Relaxed surfaces of Ga2BeO4 (Pnma)

Miller indices refer to the conventional cell with roughly a = 9.9 Å, b = 6.3 Å, c = 4.9 Å. A slab's termination, or an adsorbate's site, needn't be the most stable one. Unless it was free, the lattice is the bulk crystal's, which may come from another functional.

A (100) slab (8 Be, 16 Ga and 32 O atoms), relaxed in r2SCAN:
56
Lattice="4.8712 0 0 0 6.2529 0 0 0 32.795" pbc="T T F"
O 1.146 1.563 6.956
O 1.642 4.69 7.359
Be 3.176 4.69 7.584
Ga 0.84 0.065 7.868
Ga 0.84 3.061 7.868
O 3.873 3.4 8.058
O 3.873 5.979 8.058
O 1.442 0.245 9.659
O 1.442 2.881 9.659
Ga 3.263 0.009 9.817
Ga 3.263 3.118 9.817
O 4.1 1.563 10.313
Be 0.859 1.563 10.431
O 3.554 4.69 10.746
O 1.326 1.563 11.99
Be 4.024 4.69 12.294
O 0.776 4.69 12.439
Ga 1.597 0.006 12.948
Ga 1.597 3.12 12.948
O 3.423 3.386 13.075
O 3.423 5.993 13.075
O 0.987 0.262 14.69
O 0.987 2.865 14.69
Ga 4.033 3.131 14.816
Ga 4.033 6.248 14.816
O 3.213 1.563 15.333
Be 1.588 1.563 15.476
O 3.752 4.69 15.769
O 1.12 1.563 17.026
Be 3.284 4.69 17.319
O 1.659 4.69 17.462
Ga 0.838 0.005 17.979
Ga 0.838 3.122 17.979
O 3.884 3.388 18.105
O 3.884 5.991 18.105
O 1.449 0.26 19.72
O 1.449 2.866 19.72
Ga 3.274 3.133 19.847
Ga 3.274 6.247 19.847
O 4.095 1.563 20.356
Be 0.847 1.563 20.501
O 3.545 4.69 20.805
O 1.317 1.563 22.049
Be 4.012 4.69 22.364
O 0.771 4.69 22.482
Ga 1.608 3.135 22.978
Ga 1.608 6.244 22.978
O 3.43 3.372 23.136
O 3.43 6.008 23.136
O 0.998 0.274 24.737
O 0.998 2.852 24.737
Ga 4.032 3.192 24.927
Ga 4.032 6.188 24.927
Be 1.695 1.563 25.211
O 3.23 1.563 25.436
O 3.725 4.69 25.839
